Relaxed structures from a DFT study of interstitial H in amorphous Ga-Zn oxide (Ga:Zn = 1:2)

They can include metastable forms and reference structures, such as a clean host or a free molecule. Learned potentials proposed many of the starting structures, and made any amorphous part.

A periodic cell (Ga24HO84Zn48, charge +1), relaxed in r2SCAN:
157
Lattice="12.5407 0 0 0 12.5407 0 0 0 12.5407" pbc="T T T"
O 11.733 0.564 0.028
Zn 11.223 7.252 0.114
Zn 2.105 11.095 0.098
Ga 7.14 7.826 0.26
O 6.762 3.138 0.41
O 0.359 10.302 0.407
Zn 0.973 3.891 0.536
O 8.869 1.345 0.609
Ga 5.56 10.588 0.6
O 4.52 1.43 0.891
O 9.623 6.435 0.875
Ga 10.17 4.685 1.002
O 1.8 5.631 0.968
O 9.921 10.893 0.992
Ga 11.625 11.503 0.995
Zn 2.643 1.101 1.155
Zn 8.375 12.053 1.164
Zn 6.914 4.878 1.267
Ga 3.2 6.854 1.31
O 11.89 4.466 1.604
Zn 12.058 1.625 1.705
O 12.214 7.398 1.742
Zn 0.785 8.921 1.697
O 1.353 2.41 1.887
O 2.643 8.444 1.99
O 7.466 8.136 2.063
O 8.899 3.943 2.185
O 2.405 11.946 2.168
Ga 8.895 2.082 2.284
O 4.625 6.369 2.277
O 5.52 10.433 2.42
Zn 5.441 2.039 2.469
Ga 0.274 5.847 2.524
Zn 9.244 7.3 2.643
O 12.177 12.237 2.626
O 4.08 3.413 2.843
O 10.559 1.707 2.97
O 7.277 1.813 3.129
O 6.574 4.784 3.148
Zn 4.06 11.482 3.112
O 8.155 11.717 3.087
Ga 2.274 3.297 3.26
H 4.779 7.426 3.322
Ga 6.394 9.037 3.29
O 1.586 4.956 3.543
Ga 4.782 4.992 3.465
O 10.067 8.832 3.451
O 0.656 9.692 3.498
Ga 1.197 11.458 3.551
O 5.107 0.431 3.882
Ga 8.18 4.535 3.937
Zn 2.579 8.917 3.87
Ga 9.078 10.27 3.878
Ga 6.969 0.212 4.03
O 9.22 5.983 4.096
O 4.967 8.11 4.08
Ga 11.114 0.366 4.172
Zn 11.81 8.512 4.188
O 12.262 6.592 4.31
O 2.892 10.775 4.515
O 7.476 9.626 4.667
O 10.282 11.305 4.837
O 2.453 2.443 4.884
O 0.318 12.346 5.035
O 4.185 5.354 5.13
Zn 1.373 5.942 5.214
Zn 4.09 1.25 5.316
Zn 10.731 5.833 5.268
O 2.272 7.74 5.42
O 8.143 3.49 5.463
O 10.484 1.218 5.73
Zn 4.238 7.194 5.676
O 7.355 0.607 5.803
Zn 1.237 1.272 5.856
O 11.467 4.195 6.05
Zn 3.442 3.848 6.086
Ga 6.856 2.394 6.205
O 5.066 2.699 6.163
Zn 9.978 2.968 6.168
O 12.248 9.117 6.151
Zn 11.866 10.984 6.157
Zn 3.46 11.065 6.34
Zn 9.325 12.376 6.313
Zn 6.936 9.764 6.529
O 2.914 0.419 6.66
O 1.796 4.798 6.815
Ga 1.431 8.637 6.821
O 5.385 10.963 6.888
O 10.127 6.585 6.994
Ga 0.196 3.88 7.331
O 8.374 11.065 7.376
O 0.586 2.093 7.468
Zn 11.356 8 7.502
O 2.262 10.068 7.536
O 4.011 7.205 7.553
O 6.86 8.119 7.553
O 11.016 11.724 7.735
Zn 6.791 12.234 7.71
Zn 8.587 7.453 7.777
O 9.416 3.274 8.041
O 0.693 7.374 7.995
O 6.819 1.822 8.092
Zn 2.594 6.114 8.12
Zn 10.051 5.08 8.306
Zn 11.926 0.775 8.365
Ga 2.521 0.869 8.431
Ga 5.444 7.555 8.626
O 9.949 8.901 8.563
Ga 9.726 10.743 8.672
Zn 4.835 10.704 8.758
O 3.284 2.487 8.904
O 11.897 4.563 8.925
Zn 5.133 2.141 9.024
Ga 8.206 2.575 9.147
O 1.054 0.051 9.227
Zn 1.941 10.828 9.312
O 3.628 12.087 9.285
Zn 0.255 6.169 9.495
O 9.006 6.309 9.472
O 6.592 11.338 9.543
O 5.782 6.144 9.696
O 4.998 9.023 9.69
O 2.149 5.443 9.827
O 11.412 1.589 10.034
Zn 9.703 7.869 10.296
Zn 2.558 3.603 10.364
O 7.516 3.701 10.409
Zn 7.495 5.609 10.434
O 9.648 11.325 10.399
O 8.499 1.353 10.543
Zn 11.51 3.432 10.585
Zn 6.712 9.692 10.601
O 5.431 1.357 10.797
O 1.971 9.654 10.816
Zn 7.023 0.099 10.885
Zn 10.244 0.505 11.135
Zn 0.573 1.086 11.063
Zn 3.947 0.073 11.15
O 0.111 6.927 11.246
Zn 0.262 8.99 11.223
O 0.853 3.173 11.326
Zn 4.86 5.767 11.341
Zn 3.817 8.964 11.317
O 8.165 8.644 11.408
O 4.126 3.976 11.544
O 10.917 8.783 11.456
Zn 1.867 6.244 11.598
O 2.17 0.427 11.926
Ga 8.322 2.745 11.909
Zn 9.507 10.069 11.873
O 9.99 3.72 11.957
O 3.575 7.115 12.014
Ga 5.165 2.618 12.166
O 4.021 10.924 12.207
O 6.757 6.08 12.334
O 5.726 8.928 12.349
O 6.992 11.526 12.484

A periodic cell (Ga24HO84Zn48, charge +1), relaxed in HSE06:
157
Lattice="12.5407 0 0 0 12.5407 0 0 0 12.5407" pbc="T T T"
O 11.742 0.552 0.029
Zn 11.229 7.254 0.125
Zn 2.098 11.092 0.064
Ga 7.138 7.835 0.254
O 6.77 3.149 0.398
O 0.358 10.295 0.414
Zn 0.979 3.89 0.549
O 8.862 1.348 0.613
Ga 5.558 10.588 0.605
O 4.518 1.451 0.895
O 9.636 6.427 0.888
Ga 10.17 4.68 1.012
O 1.814 5.626 0.961
O 9.925 10.903 0.978
Ga 11.629 11.498 0.996
Zn 2.646 1.091 1.157
Zn 8.376 12.051 1.172
Zn 6.904 4.885 1.257
Ga 3.202 6.849 1.312
O 11.891 4.473 1.603
Zn 12.065 1.605 1.71
O 12.236 7.396 1.74
Zn 0.799 8.923 1.706
O 1.357 2.408 1.893
O 2.646 8.427 2.006
O 7.455 8.138 2.056
O 8.911 3.937 2.201
O 2.406 11.952 2.183
Ga 8.898 2.083 2.282
O 4.622 6.357 2.274
O 5.51 10.422 2.419
Zn 5.435 2.036 2.48
Ga 0.267 5.845 2.526
O 12.174 12.226 2.626
Zn 9.226 7.3 2.651
O 4.075 3.411 2.861
O 10.558 1.688 2.961
O 7.282 1.808 3.121
O 6.571 4.777 3.138
Zn 4.062 11.485 3.125
O 8.143 11.71 3.097
Ga 2.271 3.298 3.262
H 4.788 7.421 3.328
Ga 6.391 9.034 3.286
O 10.059 8.836 3.448
O 1.579 4.954 3.537
Ga 4.784 4.99 3.461
O 0.659 9.695 3.503
Ga 1.198 11.458 3.55
O 5.113 0.434 3.891
Ga 8.168 4.531 3.936
Zn 2.57 8.918 3.879
Ga 9.071 10.268 3.883
Ga 6.973 0.223 4.033
O 9.194 5.982 4.102
O 4.981 8.093 4.079
Ga 11.114 0.361 4.17
Zn 11.806 8.513 4.178
O 12.249 6.587 4.303
O 2.893 10.772 4.519
O 7.474 9.616 4.662
O 10.278 11.304 4.831
O 2.45 2.446 4.884
O 0.32 12.35 5.025
O 4.191 5.348 5.124
Zn 1.362 5.943 5.206
Zn 4.092 1.265 5.32
Zn 10.715 5.833 5.261
O 2.267 7.737 5.428
O 8.131 3.489 5.459
O 10.476 1.215 5.714
Zn 4.234 7.18 5.676
O 7.353 0.617 5.803
Zn 1.24 1.273 5.862
Zn 3.437 3.852 6.075
O 11.449 4.201 6.057
O 12.247 9.122 6.148
Zn 11.862 10.99 6.149
Ga 6.853 2.398 6.215
O 5.069 2.705 6.173
Zn 9.971 2.961 6.166
Zn 3.455 11.064 6.345
Zn 9.325 12.373 6.304
Zn 6.934 9.761 6.525
O 2.918 0.422 6.664
O 1.782 4.803 6.811
Ga 1.421 8.636 6.82
O 5.386 10.962 6.893
O 10.126 6.591 6.987
Ga 0.183 3.885 7.327
O 8.375 11.071 7.378
O 0.566 2.104 7.453
Zn 11.348 8.008 7.49
O 6.855 8.11 7.541
O 2.257 10.06 7.533
O 4.013 7.195 7.553
O 11.018 11.727 7.731
Zn 6.794 12.233 7.71
Zn 8.583 7.445 7.773
O 9.405 3.275 8.038
O 0.685 7.386 8.002
O 6.821 1.828 8.096
Zn 2.582 6.118 8.112
Zn 10.051 5.081 8.295
Zn 11.938 0.777 8.371
Ga 2.544 0.858 8.437
Ga 5.445 7.548 8.617
O 9.945 8.909 8.556
Ga 9.73 10.747 8.664
Zn 4.851 10.698 8.762
O 3.289 2.473 8.915
O 11.895 4.569 8.924
Zn 5.145 2.164 9.047
Ga 8.209 2.573 9.149
O 1.069 0.061 9.223
Zn 1.942 10.828 9.302
O 3.632 12.072 9.288
Zn 0.266 6.166 9.499
O 9.001 6.312 9.462
O 6.595 11.344 9.549
O 5.781 6.14 9.684
O 5.005 9.012 9.685
O 2.155 5.448 9.827
O 11.415 1.587 10.038
Zn 9.681 7.884 10.284
Zn 2.564 3.608 10.363
O 7.527 3.698 10.407
Zn 7.492 5.604 10.421
O 9.661 11.321 10.389
O 8.5 1.357 10.545
Zn 11.521 3.428 10.586
Zn 6.704 9.696 10.608
O 5.431 1.36 10.808
O 1.965 9.671 10.82
Zn 7.024 0.101 10.895
Zn 10.248 0.502 11.131
Zn 0.577 1.092 11.068
Zn 3.95 0.069 11.151
O 0.122 6.935 11.246
Zn 0.261 8.983 11.227
O 0.859 3.178 11.332
Zn 4.862 5.776 11.334
Zn 3.82 8.969 11.311
O 8.162 8.653 11.409
O 4.143 3.976 11.533
O 10.913 8.765 11.452
Zn 1.875 6.249 11.6
O 2.175 0.425 11.927
Ga 8.329 2.746 11.909
Zn 9.524 10.066 11.864
O 9.99 3.72 11.967
O 3.579 7.122 12.02
Ga 5.172 2.622 12.171
O 4.025 10.923 12.211
O 6.76 6.094 12.328
O 5.731 8.939 12.346
O 6.983 11.534 12.498

A periodic cell (Ga24O84Zn48), relaxed in r2SCAN:
156
Lattice="12.5407 0 0 0 12.5407 0 0 0 12.5407" pbc="T T T"
O 11.759 0.52 0.022
Zn 11.237 7.3 0.146
Zn 2.129 11.122 0.099
Ga 7.149 7.852 0.248
O 6.736 3.231 0.438
O 0.411 10.266 0.414
Zn 0.979 3.895 0.527
O 8.861 1.383 0.616
Ga 5.578 10.604 0.594
O 4.55 1.472 0.9
O 1.838 5.624 0.921
O 9.648 6.469 0.903
Ga 10.165 4.711 1.027
O 9.932 10.911 0.976
Ga 11.658 11.451 0.996
Zn 2.684 1.11 1.155
Zn 6.503 5.031 1.245
Ga 3.308 6.789 1.234
Zn 8.39 12.078 1.174
O 11.913 4.504 1.57
Zn 12.117 1.559 1.701
O 12.306 7.434 1.72
Zn 0.968 8.897 1.698
O 1.374 2.407 1.879
O 4.766 5.991 1.895
O 2.797 8.357 1.974
O 7.397 8.102 2.073
O 2.435 11.94 2.138
Ga 8.952 2.082 2.308
O 9.036 3.918 2.291
O 5.543 10.446 2.405
Zn 5.504 2.103 2.463
Ga 0.305 5.862 2.495
O 12.222 12.173 2.623
Zn 9.185 7.31 2.665
O 10.616 1.638 2.949
O 4.105 3.382 2.948
O 7.323 1.815 3.132
Zn 4.101 11.515 3.096
O 8.184 11.734 3.094
O 6.578 4.74 3.172
Ga 2.289 3.293 3.261
Ga 6.276 8.966 3.321
O 10.095 8.843 3.389
O 1.621 4.967 3.506
Ga 4.788 5.033 3.463
O 0.776 9.635 3.487
Ga 1.251 11.407 3.555
O 5.129 0.46 3.882
Ga 8.198 4.537 3.918
Zn 2.902 8.894 3.862
Ga 9.072 10.248 3.858
Ga 6.984 0.221 4.026
O 9.171 6.03 4.139
Zn 11.861 8.511 4.098
Ga 11.144 0.319 4.167
O 12.259 6.574 4.274
O 4.854 8.357 4.261
O 2.924 10.828 4.498
O 7.488 9.588 4.623
O 10.286 11.278 4.833
O 2.426 2.449 4.896
O 0.333 12.317 5.032
O 4.143 5.406 5.095
Zn 10.727 5.849 5.245
Zn 1.41 5.973 5.17
Zn 4.088 1.281 5.296
O 2.267 7.741 5.408
O 8.15 3.497 5.468
O 10.486 1.206 5.707
Zn 4.288 7.247 5.674
O 7.354 0.619 5.806
Zn 1.232 1.254 5.859
Zn 3.441 3.876 6.054
O 11.44 4.205 6.052
O 12.234 9.107 6.111
Ga 6.856 2.411 6.205
O 5.063 2.724 6.176
Zn 9.971 2.953 6.164
Zn 11.866 10.969 6.158
Zn 3.477 11.072 6.324
Zn 9.326 12.369 6.289
Zn 6.894 9.747 6.451
O 2.926 0.431 6.655
O 1.786 4.806 6.789
Ga 1.424 8.648 6.769
O 5.394 10.976 6.882
O 10.133 6.598 6.983
Ga 0.192 3.889 7.311
O 8.379 11.066 7.359
O 0.567 2.099 7.456
O 4.01 7.195 7.548
Zn 11.362 8.011 7.483
O 6.874 8.137 7.536
O 2.239 10.088 7.497
O 11.031 11.728 7.735
Zn 6.806 12.234 7.696
Zn 8.6 7.476 7.77
O 9.423 3.272 8.05
O 0.697 7.401 7.989
O 6.826 1.839 8.095
Zn 2.568 6.135 8.09
Zn 10.059 5.086 8.278
Zn 11.925 0.785 8.372
Ga 2.534 0.868 8.424
Ga 5.455 7.553 8.592
O 9.963 8.915 8.563
Zn 4.852 10.707 8.748
Ga 9.726 10.756 8.659
O 3.286 2.484 8.905
O 11.898 4.568 8.916
Zn 5.141 2.168 9.02
O 1.062 0.062 9.223
Ga 8.21 2.588 9.163
Zn 1.941 10.826 9.28
O 3.634 12.081 9.274
Zn 0.243 6.186 9.478
O 9.033 6.326 9.462
O 6.6 11.356 9.541
O 5.811 6.111 9.608
O 5.019 9.021 9.665
O 2.134 5.447 9.801
O 11.411 1.597 10.044
Zn 2.546 3.612 10.347
Zn 9.732 7.88 10.298
O 7.506 3.717 10.414
Zn 7.521 5.631 10.419
O 9.642 11.353 10.383
O 8.501 1.386 10.572
Zn 11.503 3.446 10.587
Zn 6.724 9.699 10.582
O 5.443 1.37 10.792
O 1.986 9.667 10.79
Zn 7.042 0.113 10.885
Zn 3.962 0.085 11.13
Zn 0.582 1.089 11.059
Zn 10.239 0.527 11.159
Zn 4.858 5.779 11.238
O 0.1 6.943 11.23
Zn 0.284 8.995 11.227
O 0.85 3.172 11.316
Zn 3.831 8.985 11.292
O 8.184 8.668 11.398
O 4.142 3.983 11.486
O 10.93 8.813 11.461
Zn 1.858 6.26 11.574
O 2.193 0.451 11.919
Ga 8.301 2.803 11.943
O 3.586 7.123 11.926
Zn 9.509 10.097 11.855
O 9.98 3.755 11.97
Ga 5.178 2.641 12.153
O 6.768 6.138 12.24
O 4.041 10.942 12.187
O 5.74 8.956 12.32
O 7.012 11.549 12.487

A periodic cell (Ga24O84Zn48), relaxed in HSE06:
156
Lattice="12.5407 0 0 0 12.5407 0 0 0 12.5407" pbc="T T T"
O 11.768 0.511 0.024
Zn 2.124 11.121 0.079
Zn 11.242 7.297 0.156
Ga 7.143 7.86 0.244
O 6.741 3.24 0.427
O 0.412 10.259 0.424
Zn 0.984 3.893 0.539
O 8.852 1.386 0.622
Ga 5.576 10.604 0.597
O 4.545 1.493 0.903
O 1.847 5.616 0.907
O 9.661 6.46 0.916
Ga 10.164 4.705 1.037
O 9.938 10.923 0.963
Ga 11.664 11.448 0.998
Zn 2.684 1.101 1.157
Zn 6.497 5.035 1.235
Ga 3.304 6.78 1.232
Zn 8.39 12.076 1.18
O 11.912 4.506 1.571
Zn 12.121 1.544 1.707
O 12.323 7.426 1.718
Zn 0.975 8.895 1.714
O 1.377 2.406 1.886
O 4.754 5.971 1.887
O 2.796 8.336 1.988
O 7.383 8.101 2.067
O 2.435 11.943 2.148
Ga 8.953 2.083 2.308
O 9.048 3.913 2.309
O 5.53 10.437 2.402
Zn 5.497 2.095 2.471
Ga 0.292 5.856 2.502
O 12.222 12.168 2.623
Zn 9.17 7.311 2.671
O 10.612 1.621 2.942
O 4.102 3.376 2.964
O 7.325 1.813 3.126
Zn 4.103 11.52 3.107
O 8.172 11.73 3.102
O 6.58 4.749 3.166
Ga 2.286 3.295 3.263
Ga 6.272 8.967 3.32
O 10.085 8.848 3.387
O 1.612 4.964 3.499
Ga 4.793 5.024 3.456
O 0.771 9.639 3.493
Ga 1.253 11.404 3.554
O 5.136 0.461 3.89
Ga 8.189 4.535 3.921
Zn 2.913 8.887 3.868
Ga 9.067 10.249 3.862
Ga 6.989 0.234 4.032
O 9.155 6.027 4.142
Zn 11.855 8.512 4.092
Ga 11.144 0.317 4.166
O 12.247 6.571 4.27
O 4.864 8.356 4.271
O 2.923 10.822 4.497
O 7.487 9.584 4.618
O 10.283 11.281 4.826
O 2.424 2.453 4.895
O 0.336 12.323 5.022
O 4.146 5.401 5.081
Zn 10.714 5.848 5.242
Zn 1.402 5.975 5.161
Zn 4.092 1.299 5.3
O 2.264 7.738 5.415
O 8.141 3.497 5.467
O 10.483 1.205 5.695
Zn 4.288 7.232 5.672
O 7.353 0.631 5.808
Zn 1.236 1.256 5.864
Zn 3.439 3.881 6.042
O 11.425 4.209 6.059
O 12.233 9.115 6.112
Zn 11.864 10.978 6.15
Ga 6.855 2.417 6.217
O 5.069 2.733 6.178
Zn 9.967 2.947 6.165
Zn 3.47 11.072 6.324
Zn 9.328 12.367 6.282
Zn 6.887 9.741 6.445
O 2.932 0.434 6.656
O 1.774 4.81 6.785
Ga 1.416 8.648 6.765
O 5.395 10.975 6.885
O 10.134 6.604 6.98
Ga 0.182 3.894 7.306
O 0.55 2.109 7.441
O 8.384 11.074 7.363
O 4.015 7.184 7.547
Zn 11.355 8.02 7.474
O 6.87 8.127 7.525
O 2.237 10.081 7.493
O 11.037 11.73 7.733
Zn 6.809 12.23 7.694
Zn 8.598 7.469 7.768
O 9.413 3.274 8.049
O 0.691 7.412 7.992
O 6.826 1.847 8.1
Zn 2.556 6.142 8.08
Zn 10.059 5.087 8.271
Zn 11.938 0.788 8.376
Ga 2.558 0.856 8.427
Ga 5.457 7.547 8.585
O 9.961 8.923 8.559
Zn 4.868 10.702 8.75
Ga 9.732 10.761 8.653
O 3.292 2.471 8.913
O 11.897 4.573 8.915
Zn 5.152 2.192 9.046
O 1.077 0.072 9.218
Ga 8.212 2.586 9.165
Zn 1.941 10.826 9.271
O 3.638 12.066 9.275
Zn 0.255 6.184 9.478
O 9.028 6.329 9.455
O 6.603 11.361 9.545
O 5.811 6.109 9.601
O 5.026 9.011 9.661
O 2.14 5.451 9.798
O 11.415 1.595 10.048
Zn 2.552 3.617 10.343
Zn 9.71 7.896 10.289
O 7.516 3.714 10.413
Zn 7.516 5.626 10.41
O 9.654 11.349 10.375
O 8.502 1.389 10.574
Zn 11.514 3.441 10.587
Zn 6.717 9.704 10.589
O 5.443 1.37 10.804
O 1.978 9.682 10.793
Zn 7.042 0.115 10.893
Zn 3.962 0.079 11.129
Zn 0.586 1.094 11.064
Zn 10.245 0.522 11.153
Zn 4.859 5.787 11.232
O 0.11 6.95 11.226
Zn 0.282 8.989 11.235
O 0.856 3.176 11.322
Zn 3.83 8.988 11.284
O 8.18 8.678 11.403
O 4.159 3.98 11.471
O 10.926 8.795 11.461
Zn 1.864 6.262 11.571
Zn 9.526 10.095 11.849
O 2.197 0.449 11.92
Ga 8.307 2.803 11.944
O 3.588 7.129 11.93
O 9.979 3.754 11.981
Ga 5.183 2.645 12.156
O 6.771 6.151 12.236
O 4.044 10.94 12.191
O 5.743 8.966 12.317
O 7.003 11.556 12.499

A periodic cell (Ga24HO84Zn48, net moment 1 μB), relaxed in r2SCAN:
157
Lattice="12.5407 0 0 0 12.5407 0 0 0 12.5407" pbc="T T T"
O 11.766 0.622 0.047
Zn 11.243 7.146 0.099
Ga 7.203 7.861 0.252
Zn 2.208 11.241 0.282
O 6.755 3.254 0.435
O 0.464 10.409 0.418
Zn 0.95 3.971 0.499
O 8.847 1.375 0.619
Ga 5.583 10.596 0.592
O 4.569 1.506 0.91
O 9.607 6.468 0.92
Ga 10.154 4.713 1.044
O 1.794 5.676 0.951
O 9.99 10.92 0.951
Ga 11.681 11.561 1.013
Zn 8.416 12.051 1.15
Zn 2.699 1.223 1.17
Zn 6.509 5.056 1.232
Ga 3.292 6.794 1.219
O 11.896 4.497 1.622
Zn 0.954 8.859 1.587
Zn 12.104 1.678 1.729
O 12.227 7.445 1.739
O 1.375 2.475 1.889
O 4.755 6.001 1.874
O 2.789 8.368 1.968
O 7.41 8.126 2.082
O 2.468 12.026 2.184
Ga 8.937 2.083 2.305
O 9.026 3.917 2.3
O 5.532 10.447 2.402
Zn 5.51 2.127 2.478
Ga 0.305 5.876 2.511
O 12.251 12.24 2.643
Zn 9.201 7.327 2.676
O 10.596 1.65 2.966
O 4.114 3.405 2.964
O 7.317 1.829 3.143
Zn 4.121 11.528 3.134
O 8.195 11.743 3.081
O 6.583 4.786 3.163
Ga 2.295 3.332 3.279
Ga 6.279 8.979 3.326
O 10.09 8.862 3.413
O 0.776 9.643 3.372
O 1.636 5.004 3.528
Ga 4.794 5.067 3.459
Ga 1.257 11.414 3.555
Zn 2.896 8.893 3.848
O 5.144 0.467 3.908
Ga 8.198 4.554 3.914
Ga 9.073 10.268 3.877
Ga 7.001 0.229 4.03
O 9.182 6.039 4.143
Zn 11.877 8.534 4.066
Ga 11.158 0.339 4.179
O 12.27 6.602 4.283
O 4.851 8.361 4.253
O 2.913 10.816 4.502
O 7.478 9.623 4.633
O 10.291 11.301 4.842
O 2.436 2.479 4.91
O 0.351 12.303 5.043
O 4.16 5.436 5.098
Zn 10.743 5.847 5.238
Zn 1.418 5.997 5.189
Zn 4.105 1.318 5.306
O 2.264 7.769 5.419
O 8.16 3.507 5.456
O 10.53 1.219 5.731
Zn 4.287 7.273 5.687
O 7.384 0.633 5.807
Zn 1.254 1.245 5.839
O 11.483 4.185 5.983
Zn 9.984 2.973 6.138
Zn 3.462 3.91 6.067
O 12.243 9.121 6.092
Ga 6.875 2.424 6.212
O 5.085 2.755 6.178
Zn 11.876 10.985 6.178
Zn 3.494 11.097 6.325
Zn 9.347 12.395 6.304
Zn 6.905 9.77 6.47
O 2.95 0.456 6.66
O 1.808 4.839 6.811
Ga 1.422 8.668 6.785
O 5.407 10.998 6.901
O 10.142 6.589 6.981
Ga 0.213 3.879 7.268
O 0.625 2.096 7.449
O 8.408 11.091 7.381
Zn 11.35 8.026 7.453
O 6.881 8.144 7.529
O 2.224 10.131 7.472
O 4.001 7.234 7.561
Zn 6.828 12.256 7.709
Zn 8.6 7.463 7.759
O 11.066 11.749 7.755
O 9.4 3.278 8.014
O 0.674 7.435 8.026
O 6.826 1.838 8.101
Zn 2.568 6.171 8.133
Zn 10.062 5.075 8.286
Zn 11.933 0.831 8.397
Ga 2.524 0.952 8.413
Ga 5.459 7.585 8.595
O 9.97 8.922 8.563
Ga 9.761 10.769 8.671
O 11.907 4.533 8.839
Zn 4.876 10.754 8.779
O 3.295 2.558 8.909
Zn 5.143 2.192 9.029
Ga 8.222 2.586 9.159
Zn 1.95 10.903 9.237
O 1.08 0.123 9.25
O 3.649 12.142 9.26
Zn 0.203 6.174 9.445
O 9.018 6.32 9.448
O 5.795 6.133 9.609
O 6.639 11.371 9.557
O 5.056 9.056 9.673
O 2.126 5.562 9.875
O 11.423 1.678 10.053
Zn 9.777 7.853 10.272
Zn 2.558 3.702 10.367
O 7.517 3.717 10.408
Zn 7.501 5.631 10.415
O 9.766 11.34 10.408
O 8.513 1.382 10.567
Zn 11.563 3.557 10.622
O 2.021 9.641 10.642
Zn 6.782 9.72 10.607
O 5.44 1.387 10.8
Zn 7.032 0.141 10.906
Zn 3.947 0.103 11.128
Zn 10.271 0.571 11.147
Zn 0.603 1.146 11.079
Zn 4.815 5.823 11.226
O 0.898 3.175 11.323
O 12.277 6.137 11.303
Zn 3.829 9.005 11.267
Zn 0.352 9.204 11.299
O 8.274 8.681 11.417
O 11.092 8.704 11.411
O 4.162 4.013 11.495
Zn 1.659 6.456 11.6
Zn 9.67 10.043 11.844
Ga 8.316 2.809 11.943
O 3.521 7.146 11.904
O 2.217 0.499 11.956
O 9.981 3.754 11.995
Ga 5.194 2.668 12.155
O 6.766 6.166 12.228
O 4.034 10.932 12.191
O 5.787 8.96 12.302
H 1.134 7.975 12.366
O 7.008 11.554 12.488

A periodic cell (Ga24HO84Zn48, net moment 1 μB), relaxed in HSE06:
157
Lattice="12.5407 0 0 0 12.5407 0 0 0 12.5407" pbc="T T T"
O 11.788 0.604 0.039
Ga 7.178 7.856 0.267
Zn 2.224 11.294 0.308
O 6.775 3.257 0.419
O 0.495 10.4 0.447
Zn 0.945 3.984 0.521
O 8.906 1.415 0.616
Ga 5.588 10.611 0.58
O 4.597 1.522 0.906
O 1.842 5.699 0.914
Ga 10.153 4.869 1.029
O 10.009 10.889 0.952
Ga 11.697 11.563 1.008
O 9.493 6.587 1.112
Zn 10.702 8.117 1.125
Zn 8.433 12.103 1.139
Zn 2.726 1.272 1.159
Zn 6.518 5.047 1.222
Ga 3.328 6.825 1.223
O 11.892 4.605 1.566
O 12.427 7.524 1.627
Zn 12.139 1.651 1.728
Zn 1.09 8.972 1.705
O 1.382 2.506 1.886
O 4.776 6.01 1.879
O 2.887 8.404 1.994
O 7.311 8.131 2.103
O 2.472 12.074 2.188
Ga 9.002 2.148 2.289
O 9.092 3.98 2.332
O 5.53 10.495 2.393
Zn 5.537 2.14 2.475
Ga 0.32 5.936 2.451
O 12.264 12.24 2.63
Zn 8.864 7.245 2.933
O 10.637 1.662 2.959
O 4.113 3.412 2.95
O 7.377 1.849 3.112
O 10.12 8.832 3.102
Zn 4.141 11.605 3.126
O 8.194 11.734 3.051
O 6.602 4.772 3.153
Ga 2.297 3.365 3.279
Ga 6.256 9.05 3.339
Ga 4.815 5.054 3.442
O 1.627 5.039 3.487
O 0.767 9.703 3.467
Ga 1.286 11.458 3.575
Ga 9.119 10.254 3.751
O 5.188 0.522 3.895
Zn 2.962 8.933 3.884
Ga 7.045 0.267 4.01
Ga 8.184 4.487 3.951
Zn 11.883 8.55 4.094
Ga 11.169 0.331 4.161
O 12.21 6.61 4.222
O 9.058 6.016 4.341
O 4.891 8.46 4.348
O 2.951 10.864 4.486
O 7.594 9.542 4.584
O 10.331 11.236 4.761
O 2.454 2.493 4.895
O 0.363 12.339 5.032
O 4.196 5.424 5.079
Zn 1.375 6.004 5.154
Zn 4.126 1.333 5.312
Zn 10.738 5.839 5.272
O 2.267 7.756 5.382
O 8.163 3.441 5.473
O 10.494 1.166 5.696
Zn 4.303 7.247 5.666
O 7.395 0.597 5.8
Zn 1.288 1.264 5.852
Zn 3.477 3.911 6.047
O 11.469 4.17 5.984
O 12.219 9.109 6.081
Zn 11.924 10.991 6.149
Ga 6.882 2.381 6.241
O 5.1 2.749 6.22
Zn 9.997 2.923 6.159
Zn 3.521 11.084 6.324
Zn 9.359 12.309 6.26
Zn 6.952 9.716 6.423
O 2.975 0.446 6.659
Ga 1.427 8.668 6.734
O 1.793 4.833 6.769
O 5.447 10.949 6.878
O 10.182 6.604 7.02
Ga 0.209 3.865 7.256
O 0.591 2.088 7.432
O 2.207 10.129 7.434
O 8.449 11.019 7.371
O 4.042 7.231 7.539
Zn 11.381 8.039 7.503
O 6.929 8.132 7.548
O 11.088 11.722 7.727
Zn 6.869 12.196 7.693
Zn 8.649 7.465 7.845
O 9.426 3.27 8.032
O 0.72 7.434 7.96
O 6.859 1.802 8.107
Zn 2.623 6.144 8.066
Zn 10.074 5.072 8.297
Zn 11.961 0.798 8.395
Ga 2.565 0.857 8.43
Ga 5.489 7.569 8.581
O 10.053 8.897 8.696
Zn 4.916 10.715 8.749
Ga 9.807 10.739 8.659
O 11.922 4.525 8.844
O 3.303 2.468 8.93
Zn 5.17 2.194 9.016
Ga 8.241 2.567 9.158
Zn 1.928 10.806 9.248
O 1.094 0.077 9.252
Zn 0.3 6.14 9.322
O 3.635 12.033 9.273
O 9.06 6.313 9.501
O 5.811 6.117 9.592
O 6.664 11.35 9.553
O 5.047 9.023 9.669
O 2.169 5.495 9.793
O 11.448 1.662 10.047
Zn 2.581 3.644 10.347
O 7.523 3.698 10.394
Zn 7.508 5.609 10.397
Zn 9.777 7.82 10.417
O 9.844 11.348 10.384
O 8.533 1.386 10.582
Zn 11.552 3.524 10.603
O 1.908 9.502 10.645
Zn 6.747 9.69 10.6
O 5.445 1.376 10.792
Zn 7.035 0.141 10.889
Zn 3.954 0.089 11.108
Zn 10.289 0.582 11.143
Zn 0.623 1.152 11.067
Zn 4.851 5.822 11.226
O 12.442 6.354 11.189
Zn 3.793 9.015 11.249
O 0.887 3.216 11.327
Zn 0.224 9.277 11.348
O 8.253 8.689 11.446
O 4.179 4.008 11.483
Zn 1.826 6.309 11.553
H 11.895 7.045 11.587
O 11.033 8.62 11.71
Zn 9.578 10.111 11.797
Ga 8.343 2.84 11.938
O 3.558 7.163 11.914
O 2.24 0.529 11.953
O 9.963 3.863 11.999
Ga 5.218 2.666 12.139
O 6.776 6.168 12.223
O 4.025 10.918 12.179
O 5.79 8.975 12.31
O 7.026 11.565 12.488
